Relaxed structures: BaIr2

One point defect at a time was put into BaIr2: Ir vacancy; O interstitial. The perfect cell has 24 atoms. Its lattice was held, and the atoms relaxed.

A neutral Ir vacancy in BaIr2 (P4332), 24-atom cell, relaxed in r2SCAN (doubtful: the cell's symmetry or starting geometry may have kept it from a lower structure):
{"group": "R3", "cell": {"a": 9.539, "c": 23.366}, "sites": [["Ba", "3a", 0, 0, 0.4364], ["Ba", "3a", 0, 0, 0.9424], ["Ba", "9b", 0.0054, 0.25, 0.1875], ["Ba", "9b", 0.0791, 0.4123, 0.351], ["Ir", "3a", 0, 0, 0.0792], ["Ir", "3a", 0, 0, 0.3021], ["Ir", "3a", 0, 0, 0.5686], ["Ir", "9b", 0.0062, 0.7405, 0.0721], ["Ir", "9b", 0.0489, 0.6176, 0.2279], ["Ir", "9b", 0.0913, 0.695, 0.9766], ["Ir", "9b", 0.1644, 0.6877, 0.476]]}

A neutral Ir vacancy in BaIr2 (P4332), 24-atom cell, relaxed in PBEsol:
{"group": "R3", "cell": {"a": 9.465, "c": 23.184}, "sites": [["Ba", "3a", 0, 0, 0.4359], ["Ba", "3a", 0, 0, 0.9436], ["Ba", "9b", 0.0063, 0.25, 0.1878], ["Ba", "9b", 0.0791, 0.4124, 0.3505], ["Ir", "3a", 0, 0, 0.0802], ["Ir", "3a", 0, 0, 0.3021], ["Ir", "3a", 0, 0, 0.5676], ["Ir", "9b", 0.0037, 0.738, 0.0729], ["Ir", "9b", 0.0467, 0.6154, 0.227], ["Ir", "9b", 0.0904, 0.6949, 0.9767], ["Ir", "9b", 0.1716, 0.6863, 0.4758]]}

A neutral O interstitial in BaIr2 (P4332), 24-atom cell, relaxed in r2SCAN:
{"group": "R3", "cell": {"a": 9.539, "c": 23.366}, "sites": [["Ba", "3a", 0, 0, 0.4405], ["Ba", "3a", 0, 0, 0.9437], ["Ba", "9b", 0.0008, 0.2524, 0.6883], ["Ba", "9b", 0.0822, 0.4152, 0.8573], ["Ir", "3a", 0, 0, 0.0811], ["Ir", "3a", 0, 0, 0.3025], ["Ir", "3a", 0, 0, 0.5756], ["Ir", "3a", 0, 0, 0.797], ["Ir", "9b", 0.0345, 0.7665, 0.072], ["Ir", "9b", 0.0353, 0.767, 0.5712], ["Ir", "9b", 0.1006, 0.702, 0.9793], ["Ir", "9b", 0.101, 0.7004, 0.4803], ["O", "3a", 0, 0, 0.713]]}

A neutral O interstitial in BaIr2 (P4332), 24-atom cell, relaxed in PBEsol:
{"group": "R3", "cell": {"a": 9.465, "c": 23.184}, "sites": [["Ba", "3a", 0, 0, 0.4406], ["Ba", "3a", 0, 0, 0.9437], ["Ba", "9b", 0.0006, 0.2533, 0.6882], ["Ba", "9b", 0.0823, 0.4154, 0.8573], ["Ir", "3a", 0, 0, 0.0818], ["Ir", "3a", 0, 0, 0.3019], ["Ir", "3a", 0, 0, 0.5762], ["Ir", "3a", 0, 0, 0.7962], ["Ir", "9b", 0.0357, 0.767, 0.0722], ["Ir", "9b", 0.0373, 0.768, 0.5716], ["Ir", "9b", 0.1013, 0.7035, 0.9792], ["Ir", "9b", 0.102, 0.7019, 0.4802], ["O", "3a", 0, 0, 0.7119]]}
